Relaxed structures: Im-3m W(110) on Pm-3m Ca3SnO(110)

9 cells of W(110) on 2 of Ca3SnO(110), with [1-1-1] along [1-11]; the film is strained by +1.5% and +1.5% in the plane and −1.0% along its normal. The learned potential PET-MAD placed the film on the substrate, for up to three pairs of terminations. DFT then relaxed up to 6 Å on each side of the interface, with the rest of the substrate held and the rest of the film rigid, and the same atoms of each slab alone.

The interface (Ca42O14Sn14W54), relaxed in r2SCAN+rVV10:
124
Lattice="4.8088 6.8006 0 -4.8088 6.8006 0 0 0 50.4" pbc="T T F"
Ca -2.411 5.445 6.879
Ca 2.397 5.445 6.879
Ca -0.003 3.309 8.188
O -2.411 3.603 8.232
O 2.398 3.603 8.232
Ca -0.003 10.11 8.188
Sn -0.004 6.731 8.284
Sn -0.004 13.532 8.284
Ca -2.405 8.42 9.72
Ca 2.404 8.42 9.72
Ca -2.405 5.021 10.063
Ca 2.404 5.021 10.063
Ca -0.001 0.031 11.625
Sn -0.003 3.364 11.643
Ca -0.001 6.832 11.625
Sn -0.003 10.164 11.643
O -2.408 6.799 11.656
O 2.401 6.799 11.656
Ca -2.404 5.101 13.314
Ca 2.404 5.101 13.314
Ca -2.404 8.501 13.314
Ca 2.404 8.501 13.314
Sn 0 0 15.014
O -2.404 3.4 15.014
Ca 0 3.4 15.014
O 2.404 3.4 15.014
Sn 0 6.801 15.014
Ca 0 10.201 15.014
Ca -2.404 5.101 16.715
Ca 2.404 5.101 16.715
Ca -2.404 8.501 16.715
Ca 2.404 8.501 16.715
Ca 0 0 18.415
Sn 0 3.4 18.415
O -2.404 6.801 18.415
Ca 0 6.801 18.415
O 2.404 6.801 18.415
Sn 0 10.201 18.415
Ca -2.404 5.101 20.115
Ca 2.404 5.101 20.115
Ca -2.404 8.501 20.115
Ca 2.404 8.501 20.115
Sn 0 0 21.815
O -2.404 3.4 21.815
Ca 0 3.4 21.815
O 2.404 3.4 21.815
Sn 0 6.801 21.815
Ca 0 10.201 21.815
Ca -2.404 5.101 23.515
Ca 2.404 5.101 23.515
Ca -2.404 8.501 23.515
Ca 2.404 8.501 23.515
Ca 0.007 0.05 25.115
Sn 0.009 10.22 25.12
Sn 0.004 3.327 25.237
O -2.425 6.783 25.202
Ca -0.007 6.808 25.201
O 2.426 6.808 25.266
Ca -2.366 4.925 26.767
Ca 2.421 4.971 26.832
Ca 2.224 8.512 27.108
Ca -2.267 8.59 27.068
O -1.896 10.297 28.424
Sn -0.094 6.546 28.515
O 2.002 10.441 28.555
Ca 0.022 9.663 29.476
Ca -0.94 3.422 29.677
Ca -2.876 5.963 29.908
Ca 2.113 4.767 29.997
Sn 3.95 7.231 30.327
W -0.82 7.183 32.535
W -3.496 7.966 32.514
W -1.365 1.956 32.623
W 1.858 6.487 32.603
W -1.882 10.18 32.65
W -0.248 12.428 32.561
W 0.288 4.187 32.673
W -2.394 4.907 32.683
W 0.792 9.475 32.67
W 0.793 2.655 34.767
W -1.876 3.426 34.809
W 2.412 4.936 34.768
W -0.266 5.701 34.778
W -2.95 6.45 34.758
W 4.005 7.194 34.766
W 1.333 7.942 34.768
W -1.357 8.695 34.758
W 0.261 10.963 34.787
W -1.343 1.902 36.981
W 0.267 4.177 36.986
W -2.41 4.935 36.988
W 1.871 6.439 36.982
W -0.805 7.196 36.983
W -3.48 7.953 36.978
W 0.791 9.464 36.987
W -1.877 10.216 36.983
W -0.268 12.489 36.98
W 0.797 2.663 39.193
W -1.874 3.419 39.193
W 2.4 4.93 39.193
W -0.271 5.686 39.193
W -2.943 6.441 39.193
W 4.003 7.197 39.193
W 1.331 7.952 39.193
W -1.34 8.708 39.193
W 0.263 10.975 39.193
W -1.339 1.906 41.4
W 0.264 4.173 41.4
W -2.407 4.928 41.4
W 1.867 6.439 41.4
W -0.805 7.195 41.4
W -3.476 7.951 41.4
W 0.798 9.462 41.4
W -1.873 10.218 41.4
W -0.27 12.484 41.4
W 0.796 2.66 43.524
W -1.876 3.416 43.524
W 2.399 4.927 43.524
W -0.273 5.683 43.524
W -2.944 6.438 43.524
W 4.002 7.194 43.524
W 1.33 7.949 43.524
W -1.341 8.705 43.524
W 0.262 10.972 43.524

The strained slab of Im-3m W(110) alone (W54), relaxed in r2SCAN+rVV10:
54
Lattice="4.8088 6.8006 0 -4.8088 6.8006 0 0 0 24" pbc="T T F"
W -1.326 1.901 6.559
W 0.277 4.168 6.559
W -2.395 4.924 6.559
W 1.879 6.435 6.559
W -0.792 7.191 6.559
W -3.464 7.946 6.559
W 0.811 9.458 6.559
W -1.861 10.213 6.559
W -0.258 12.48 6.559
W 0.81 2.657 8.678
W -1.862 3.413 8.678
W 2.413 4.924 8.678
W -0.259 5.679 8.678
W -2.93 6.435 8.678
W 4.016 7.191 8.678
W 1.344 7.946 8.678
W -1.327 8.702 8.678
W 0.276 10.969 8.678
W -1.327 1.901 10.898
W 0.275 4.168 10.898
W -2.396 4.924 10.898
W 1.878 6.435 10.898
W -0.793 7.191 10.898
W -3.465 7.946 10.898
W 0.81 9.458 10.898
W -1.862 10.213 10.898
W -0.259 12.48 10.898
W 0.81 2.657 13.106
W -1.861 3.413 13.106
W 2.413 4.924 13.106
W -0.259 5.68 13.106
W -2.93 6.435 13.106
W 4.016 7.191 13.106
W 1.344 7.947 13.106
W -1.327 8.702 13.106
W 0.276 10.969 13.106
W -1.326 1.9 15.313
W 0.277 4.167 15.313
W -2.395 4.922 15.313
W 1.88 6.434 15.313
W -0.792 7.189 15.313
W -3.463 7.945 15.313
W 0.811 9.456 15.313
W -1.86 10.212 15.313
W -0.257 12.479 15.313
W 0.809 2.654 17.437
W -1.863 3.41 17.437
W 2.412 4.921 17.437
W -0.26 5.677 17.437
W -2.931 6.433 17.437
W 4.015 7.188 17.437
W 1.343 7.944 17.437
W -1.329 8.699 17.437
W 0.274 10.966 17.437
